Relaxed surfaces of SbScS3 (Pnma)

Miller indices refer to the conventional cell with roughly a = 7.1 Å, b = 9.4 Å, c = 6.4 Å. A slab's termination, or an adsorbate's site, needn't be the most stable one. Unless it was free, the lattice is the bulk crystal's, which may come from another functional.

A (100) slab (24 S, 8 Sb and 8 Sc atoms), relaxed in r2SCAN:
40
Lattice="6.4249 0 0 0 9.554 0 0 0 28.4362" pbc="T T F"
S 1.147 5.302 7.506
S 1.147 9.029 7.506
S 4.195 7.166 8.128
Sb 0.004 2.389 8.528
Sb 0.205 7.166 8.848
Sc 3.112 4.962 8.948
Sc 3.112 9.369 8.948
S 2.408 2.389 9.036
S 5.38 0.645 10.058
S 5.38 4.132 10.058
S 2.141 5.38 11.183
S 2.141 8.951 11.183
S 5.444 7.166 12.003
Sb 3.31 2.389 12.214
Sc 6.344 0.004 12.362
Sc 6.344 4.773 12.362
Sb 3.097 7.166 12.742
S 0.879 2.389 12.766
S 4.229 0.6 13.754
S 4.229 4.177 13.754
S 1.016 5.377 14.682
S 1.016 8.954 14.682
Sb 6.31 2.389 15.695
S 4.091 7.166 15.671
Sc 3.132 4.781 16.074
Sc 3.132 9.55 16.074
Sb 0.097 7.166 16.222
S 2.232 2.389 16.434
S 5.353 0.603 17.253
S 5.353 4.174 17.253
S 2.168 5.422 18.378
S 2.168 8.909 18.378
S 5.621 7.166 19.401
Sc 6.325 0.185 19.488
Sc 6.325 4.592 19.488
Sb 3.417 2.389 19.588
Sb 3.217 7.166 19.908
S 0.982 2.389 20.308
S 4.359 0.525 20.93
S 4.359 4.252 20.93

A (001) slab (24 S, 8 Sb and 8 Sc atoms), relaxed in r2SCAN:
40
Lattice="7.2501 0 0 0 9.554 0 0 0 27.7497" pbc="T T F"
Sb 6.955 6.983 7.699
S 3.825 2.667 8.14
S 1.074 4.994 8.074
S 1.138 8.627 8.666
Sc 3.303 4.785 9.064
S 5.456 5.999 9.454
S 4.952 9.147 9.603
S 7.085 2.296 9.99
Sb 4.56 1.939 10.343
Sc 0.116 4.709 10.592
Sc 7.216 9.471 10.746
Sb 3.065 7.789 10.883
S 2.524 4.378 11.351
S 2.338 0.426 11.769
S 0.478 7.127 11.757
S 5.915 4.215 12.671
S 5.886 0.476 12.94
S 4.018 7.236 13.12
Sb 0.077 2.376 13.583
Sc 3.64 4.778 13.673
Sc 3.61 0.001 14.076
Sb 7.173 7.153 14.167
S 3.232 2.459 14.629
S 1.364 5.253 14.81
S 1.335 8.992 15.079
S 6.772 2.35 15.993
S 4.912 5.203 15.981
S 4.726 9.155 16.399
Sb 4.185 3.012 16.866
Sc 0.035 4.694 17.004
Sc 7.134 9.486 17.157
Sb 2.69 6.716 17.406
S 0.165 7.073 17.759
S 2.298 4.37 18.147
S 1.795 1.222 18.296
Sc 3.947 0.008 18.685
S 6.112 3.85 19.084
S 3.426 7.444 19.61
S 6.176 0.217 19.675
Sb 0.295 2.206 20.051

A (201) slab (48 S, 16 Sb and 16 Sc atoms), relaxed in r2SCAN with the first 32 atoms held:
80
Lattice="9.554 0 0 0 14.754 0 0 0 27.5288" pbc="T T F"
S 0.595 10.984 11.546
S 4.182 10.984 11.546
Sb 7.166 9.398 11.965
S 0.595 4.565 12.087
S 4.182 4.565 12.087
Sc 0 2.033 12.186
Sc 4.777 2.033 12.186
S 5.372 14.255 12.285
S 8.959 14.255 12.285
Sb 2.389 9.422 12.407
S 5.372 7.836 12.825
S 8.959 7.836 12.825
S 7.166 2.64 12.983
Sb 7.166 5.026 13.66
S 7.166 11.212 13.657
Sc 0 12.208 13.764
Sc 4.777 12.208 13.764
Sb 2.389 4.636 13.869
S 2.389 13.204 13.872
S 2.389 7.021 14.546
S 0.595 1.825 14.703
S 4.182 1.825 14.703
Sb 7.166 0.24 15.122
S 0.595 10.16 15.244
S 4.182 10.16 15.244
Sc 0 7.629 15.343
Sc 4.777 7.629 15.343
S 5.372 5.097 15.442
S 8.959 5.097 15.442
Sb 2.389 0.263 15.564
S 5.372 13.432 15.983
S 8.959 13.432 15.983
S 2.468 2.548 7.098
Sb 2.79 8.145 8.188
S 0.282 5.415 8.277
S 2.265 10.646 8.259
S 3.973 5.604 8.39
Sc 3.513 1.282 8.848
Sb 7.512 3.789 8.771
S 5.114 8.679 8.804
S 3.904 13.616 8.814
Sb 2.147 4.023 9.008
S 0.257 13.553 8.986
Sc 4.559 11.14 9.148
S 8.807 8.638 9.152
Sc 9.449 10.972 9.172
S 7.018 11.771 9.554
S 8.992 2.171 9.741
S 5.512 2.277 9.757
Sb 7.35 14.153 10.336
S 7.11 5.536 10.461
Sc 9.376 6.676 10.472
Sc 4.785 6.529 10.556
S 2.339 7.597 10.63
Sb 2.087 13.528 10.653
S 2.398 1.277 11.142
S 7.175 8.385 16.387
S 7.116 2.065 16.899
Sb 6.864 10.887 16.876
Sc 0.008 3.132 16.973
Sc 4.599 2.985 17.057
S 2.333 4.125 17.067
Sb 2.573 10.263 17.192
S 0.735 7.385 17.772
S 4.215 7.491 17.788
S 2.241 12.645 17.975
S 4.03 1.024 18.377
Sc 9.336 13.275 18.381
Sc 4.672 13.443 18.357
Sb 6.924 5.638 18.52
S 5.034 10.863 18.542
S 0.337 0.983 18.725
Sc 8.29 8.379 18.68
S 8.681 10.799 18.714
Sb 2.735 5.872 18.758
S 8.75 4.058 19.139
Sb 7.567 1.517 19.34
S 5.059 4.246 19.251
S 7.042 13.769 19.27
S 7.245 7.113 20.431

A (110) slab (24 S, 8 Sb and 8 Sc atoms), relaxed in r2SCAN:
40
Lattice="6.4249 0 0 0 11.9935 0 0 0 26.7482" pbc="T T F"
S 3.744 1.149 7.547
Sb 3.225 10.738 7.577
S 0.837 10.862 7.934
S 2.206 7.593 8.321
Sc 0.244 8.798 9.238
Sc 3.292 2.629 9.399
S 4.31 10.109 9.786
S 5.532 6.559 9.893
Sb 6.243 0.572 10.314
S 5.527 3.04 10.322
S 2.184 4.655 10.403
Sb 3.16 7.033 10.487
S 2.219 1.003 10.889
S 1.064 9.699 11.39
Sc 0.022 5.026 11.802
Sc 3.277 10.888 12.016
S 5.341 0.263 12.629
Sb 3.339 3.066 13.077
S 4.164 8.753 13.149
S 4.321 5.342 13.315
S 1.108 6.77 13.433
S 0.951 3.359 13.599
Sb 0.127 9.046 13.672
S 2.129 11.849 14.119
Sc 0.065 1.223 14.733
Sc 3.234 7.085 14.947
S 4.277 2.413 15.358
S 5.431 11.109 15.859
Sb 6.372 5.078 16.261
S 5.396 7.457 16.345
S 2.315 9.072 16.426
Sb 3.03 11.539 16.434
S 2.32 5.553 16.855
S 1.098 2.003 16.962
Sc 0.08 9.483 17.349
Sc 3.456 3.313 17.51
S 5.418 4.518 18.428
S 4.05 1.25 18.814
Sb 0.013 1.374 19.171
S 0.531 10.963 19.201
